Relaxed structures from a DFT study of interstitial B in SiC (P63mc); 4H polytype

They can include metastable forms, forms that only their symmetry keeps from distorting, and reference structures, such as a clean host or a free molecule. Many lattices were held, and may come from another functional. Learned potentials proposed many of the starting structures, and made any amorphous part.

A supercell with the defect (1 B, 48 C and 48 Si atoms, charge +1), relaxed in HSE06:
97
Lattice="9.2337 5.3311 0 -9.2337 5.3311 0 0 5.3311 10.0772" pbc="T T T"
Si 1.538 2.664 0.004
Si 4.612 2.667 0.003
Si -6.157 5.329 0.001
Si -3.08 5.334 0.002
Si 0 5.334 0.002
Si 3.078 5.33 0.001
Si -1.54 8.003 0.005
Si 1.542 7.998 0.003
Si 4.616 7.995 0.004
C 0.04 10.64 1.849
C -1.54 2.708 1.853
C 1.519 2.654 1.892
C -6.147 5.324 1.893
C -3.079 5.344 1.893
C -0.001 5.344 1.893
C 3.065 5.323 1.893
C 6.115 5.309 1.851
C -4.63 7.988 1.893
C -1.541 8.019 1.893
C 1.549 7.989 1.893
C 4.635 7.984 1.889
Si -0.065 1.737 2.482
Si -4.604 4.43 2.507
Si 1.525 4.43 2.508
Si 4.601 4.433 2.495
Si -1.54 4.46 2.495
Si -6.173 7.099 2.508
Si -3.076 7.125 2.508
Si -0.003 7.125 2.508
Si 3.094 7.099 2.507
Si 6.218 7.07 2.482
Si 1.553 9.764 2.495
Si -1.538 9.851 2.483
B -1.539 11.55 3.995
C 1.512 4.425 4.412
C -1.539 4.475 4.404
C -6.181 7.09 4.41
C -3.079 7.138 4.412
C 0.001 7.137 4.412
C 3.105 7.091 4.412
C 6.234 7.06 4.403
C -4.645 9.755 4.404
C 1.567 9.755 4.405
C 4.643 9.756 4.411
C -1.537 9.866 4.404
C -0.08 12.39 4.404
Si 3.057 5.317 5.041
Si -3.078 5.356 5.04
Si -0.001 5.355 5.041
Si -4.64 7.985 5.039
Si 1.56 7.985 5.04
Si 3.098 10.648 5.041
Si -7.704 7.989 5.057
Si -1.539 8.009 5.056
Si 4.626 7.989 5.055
Si 7.694 8.112 5.121
Si -3.179 10.605 5.122
Si 0.102 10.604 5.123
C -0.001 5.337 6.925
C -4.625 7.996 6.922
C -1.54 8.009 6.931
C 1.544 7.996 6.923
C 4.623 7.992 6.929
C -6.16 10.659 6.924
C 3.079 10.659 6.925
C 6.154 10.668 6.925
C 1.53 13.323 6.931
C -3.087 10.66 6.955
C 0.006 10.66 6.956
C -1.54 13.336 6.953
Si -1.541 6.223 7.562
Si 1.54 6.223 7.56
Si -6.158 8.886 7.563
Si -3.09 8.874 7.573
Si 0.008 8.874 7.574
Si 3.077 8.886 7.564
Si 6.144 8.898 7.574
Si -4.635 11.554 7.578
Si -1.541 11.553 7.572
Si 1.553 11.554 7.578
Si 4.612 11.554 7.56
Si 0.008 14.229 7.574
C 1.544 6.224 9.445
C 4.61 11.555 9.444
C -1.54 6.223 9.452
C -6.157 8.885 9.453
C -3.085 8.89 9.45
C 0.004 8.89 9.451
C 3.076 8.887 9.452
C 6.152 8.884 9.451
C -4.621 11.553 9.46
C -1.541 11.555 9.454
C 1.54 11.553 9.46
C 0.001 14.215 9.451
Si 0.012 5.329 10.058
Si -1.54 8.009 10.058
Si 6.143 10.66 10.059

A supercell with the defect (1 B, 48 C and 48 Si atoms, charge +1), relaxed in PBEsol:
97
Lattice="9.2337 5.3311 0 -9.2337 5.3311 0 0 5.3311 10.0772" pbc="T T T"
Si 1.539 2.664 0.003
Si 4.612 2.668 0.003
Si -6.157 5.329 0.002
Si -3.08 5.334 0.002
Si 0 5.334 0.002
Si 3.079 5.33 0.001
Si -1.54 8.002 0.003
Si 1.542 7.998 0.003
Si 4.615 7.996 0.002
C -1.541 2.706 1.856
C 1.52 2.656 1.892
C -6.147 5.324 1.893
C -3.08 5.344 1.893
C 0 5.345 1.893
C 3.065 5.323 1.893
C 6.117 5.31 1.854
C -4.631 7.988 1.893
C -1.542 8.016 1.892
C 1.548 7.988 1.894
C 4.633 7.985 1.887
C 0.038 10.64 1.852
Si -0.057 1.741 2.48
Si -4.604 4.43 2.506
Si 1.525 4.431 2.508
Si 4.601 4.433 2.494
Si -1.54 4.46 2.494
Si -6.173 7.099 2.508
Si -3.077 7.124 2.508
Si -0.003 7.124 2.509
Si 3.093 7.099 2.507
Si 6.21 7.075 2.479
Si -1.538 9.842 2.479
Si 1.553 9.764 2.495
B -1.538 11.55 4.007
C 1.511 4.424 4.411
C -1.538 4.479 4.401
C -6.182 7.089 4.409
C -3.079 7.14 4.41
C 0.001 7.139 4.411
C 3.107 7.09 4.41
C 6.236 7.059 4.399
C -4.648 9.753 4.401
C 1.572 9.753 4.402
C 4.645 9.754 4.41
C -1.536 9.87 4.4
C -0.081 12.387 4.401
Si 3.056 5.316 5.041
Si -3.078 5.358 5.04
Si -0.001 5.358 5.041
Si -4.642 7.984 5.039
Si 1.563 7.984 5.04
Si 3.1 10.647 5.041
Si -7.707 7.987 5.057
Si -1.539 8.014 5.056
Si 4.63 7.987 5.055
Si 7.695 8.117 5.122
Si -3.183 10.604 5.124
Si 0.107 10.602 5.125
C -0.002 5.337 6.925
C -4.625 7.996 6.921
C -1.541 8.009 6.932
C 1.544 7.996 6.922
C 4.623 7.992 6.93
C -6.16 10.659 6.924
C 3.079 10.659 6.924
C 6.154 10.668 6.924
C 1.53 13.323 6.932
C -3.087 10.661 6.957
C 0.006 10.66 6.958
C -1.54 13.336 6.955
Si -1.541 6.223 7.562
Si 1.54 6.223 7.56
Si -6.159 8.887 7.563
Si -3.091 8.874 7.574
Si 0.008 8.874 7.575
Si 3.077 8.886 7.563
Si 6.144 8.899 7.574
Si -4.636 11.555 7.579
Si -1.541 11.553 7.571
Si 1.554 11.554 7.579
Si 4.612 11.554 7.56
Si 0.008 14.23 7.574
C 1.544 6.224 9.445
C 4.61 11.555 9.445
C -1.541 6.223 9.452
C -6.157 8.886 9.453
C -3.086 8.89 9.451
C 0.005 8.89 9.452
C 3.077 8.887 9.452
C 6.152 8.884 9.452
C -4.621 11.553 9.461
C -1.541 11.555 9.454
C 1.54 11.553 9.46
C 0.001 14.215 9.452
Si 0.011 5.329 10.059
Si -1.54 8.008 10.059
Si 6.143 10.66 10.059

A supercell with the defect (1 B, 48 C and 48 Si atoms, charge +1), relaxed in RPBE:
97
Lattice="9.2337 5.3311 0 -9.2337 5.3311 0 0 5.3311 10.0772" pbc="T T T"
Si 1.539 2.664 0.004
Si 4.612 2.667 0.003
Si -6.157 5.329 0.002
Si -3.08 5.334 0.002
Si 0 5.334 0.002
Si 3.079 5.33 0.001
Si -1.54 8.002 0.005
Si 1.542 7.998 0.003
Si 4.615 7.996 0.003
C 0.041 10.639 1.849
C -1.541 2.709 1.853
C 1.519 2.654 1.893
C -6.146 5.324 1.893
C -3.08 5.345 1.893
C 0 5.345 1.893
C 3.064 5.323 1.893
C 6.114 5.308 1.851
C -4.631 7.988 1.893
C -1.541 8.018 1.894
C 1.549 7.988 1.894
C 4.635 7.984 1.89
Si -0.061 1.739 2.48
Si -4.604 4.43 2.507
Si 1.525 4.431 2.508
Si 4.6 4.432 2.494
Si -1.54 4.461 2.494
Si -6.173 7.099 2.509
Si -3.077 7.124 2.509
Si -0.003 7.125 2.509
Si 3.093 7.099 2.508
Si 6.215 7.072 2.479
Si -1.538 9.847 2.48
Si 1.554 9.763 2.495
B -1.538 11.55 3.988
C 1.512 4.425 4.411
C -1.539 4.478 4.402
C -6.181 7.09 4.409
C -3.079 7.139 4.411
C 0.001 7.137 4.411
C 3.106 7.091 4.41
C 6.231 7.062 4.404
C -4.647 9.754 4.401
C 1.57 9.754 4.402
C 4.644 9.755 4.41
C -1.537 9.864 4.404
C -0.077 12.391 4.405
Si 3.057 5.317 5.041
Si -3.078 5.357 5.04
Si 0 5.356 5.04
Si -4.641 7.985 5.039
Si 1.562 7.985 5.04
Si 3.099 10.648 5.041
Si -7.704 7.989 5.057
Si -1.539 8.01 5.056
Si 4.627 7.989 5.055
Si 7.695 8.115 5.122
Si -3.181 10.604 5.124
Si 0.105 10.603 5.125
C -0.001 5.337 6.925
C -4.625 7.996 6.921
C -1.541 8.009 6.932
C 1.544 7.996 6.922
C 4.623 7.992 6.93
C -6.16 10.659 6.924
C 3.079 10.659 6.925
C 6.154 10.668 6.924
C 1.53 13.323 6.931
C -3.086 10.661 6.958
C 0.006 10.66 6.959
C -1.54 13.336 6.955
Si -1.541 6.223 7.562
Si 1.54 6.223 7.56
Si -6.159 8.886 7.564
Si -3.091 8.874 7.574
Si 0.008 8.874 7.575
Si 3.077 8.886 7.564
Si 6.144 8.898 7.574
Si -4.636 11.555 7.579
Si -1.541 11.554 7.573
Si 1.554 11.554 7.579
Si 4.612 11.554 7.56
Si 0.008 14.229 7.574
C 1.544 6.224 9.445
C 4.609 11.555 9.444
C -1.541 6.223 9.452
C -6.157 8.885 9.453
C -3.086 8.89 9.451
C 0.005 8.89 9.452
C 3.076 8.887 9.452
C 6.152 8.883 9.451
C -4.621 11.553 9.46
C -1.541 11.555 9.455
C 1.54 11.553 9.46
C 0.001 14.214 9.452
Si 0.012 5.329 10.057
Si -1.54 8.009 10.057
Si 6.143 10.66 10.058

A supercell with the defect (1 B, 48 C and 48 Si atoms, charge +1), relaxed in r2SCAN:
97
Lattice="9.2337 5.3311 0 -9.2337 5.3311 0 0 5.3311 10.0772" pbc="T T T"
Si 1.538 2.661 0.004
Si 4.611 2.665 0.003
Si -6.157 5.326 0.001
Si -3.08 5.332 0.002
Si 0 5.332 0.002
Si 3.078 5.327 0.001
Si -1.54 8.003 0.005
Si 1.543 7.996 0.003
Si 4.616 7.993 0.004
C -1.54 2.71 1.849
C 6.114 5.309 1.848
C 0.042 10.64 1.846
C 1.518 2.655 1.893
C -6.146 5.325 1.893
C -3.079 5.345 1.893
C -0.001 5.345 1.893
C 3.065 5.324 1.893
C -4.63 7.99 1.893
C -1.541 8.02 1.893
C 1.549 7.99 1.894
C 4.636 7.985 1.89
Si -0.067 1.737 2.482
Si -4.603 4.432 2.508
Si 1.525 4.432 2.509
Si 4.601 4.435 2.495
Si -1.539 4.459 2.494
Si -6.173 7.101 2.509
Si -3.075 7.126 2.509
Si -0.003 7.126 2.509
Si 3.094 7.101 2.508
Si 6.221 7.07 2.481
Si 1.554 9.766 2.495
Si -1.538 9.854 2.48
B -1.538 11.551 3.979
C 1.513 4.427 4.413
C -1.539 4.476 4.405
C -6.18 7.092 4.411
C -3.078 7.139 4.412
C 0.001 7.138 4.412
C 3.105 7.093 4.412
C 6.234 7.062 4.406
C -4.644 9.757 4.405
C 1.567 9.757 4.406
C 4.643 9.758 4.412
C -1.537 9.867 4.406
C -0.079 12.391 4.407
Si 3.058 5.319 5.042
Si -3.078 5.357 5.042
Si 0 5.357 5.042
Si -4.639 7.987 5.04
Si 1.56 7.987 5.041
Si 3.097 10.65 5.042
Si -7.702 7.992 5.057
Si -1.539 8.008 5.058
Si 4.625 7.992 5.055
Si 7.695 8.113 5.123
Si -3.179 10.607 5.123
Si 0.102 10.605 5.124
C -0.001 5.337 6.925
C -4.625 7.995 6.922
C -1.541 8.008 6.931
C 1.543 7.995 6.922
C 4.622 7.991 6.929
C -6.16 10.658 6.925
C 3.079 10.657 6.925
C 6.153 10.668 6.925
C 1.531 13.322 6.93
C -3.087 10.66 6.955
C 0.006 10.66 6.956
C -1.541 13.337 6.954
Si -1.542 6.221 7.561
Si 1.54 6.221 7.559
Si -6.159 8.884 7.563
Si -3.091 8.873 7.573
Si 0.008 8.873 7.574
Si 3.076 8.884 7.563
Si 6.143 8.897 7.574
Si -4.636 11.553 7.578
Si -1.542 11.553 7.573
Si 1.554 11.553 7.579
Si 4.61 11.553 7.56
Si 0.009 14.229 7.574
C 1.545 6.222 9.444
C -3.086 8.889 9.45
C 4.608 11.553 9.444
C -1.541 6.222 9.451
C -6.156 8.883 9.453
C 0.005 8.888 9.45
C 3.075 8.885 9.452
C 6.15 8.882 9.45
C -4.621 11.552 9.459
C -1.541 11.554 9.455
C 1.54 11.551 9.46
C 0.002 14.213 9.451
Si 0.013 5.328 10.057
Si -1.54 8.008 10.056
Si 6.141 10.659 10.057
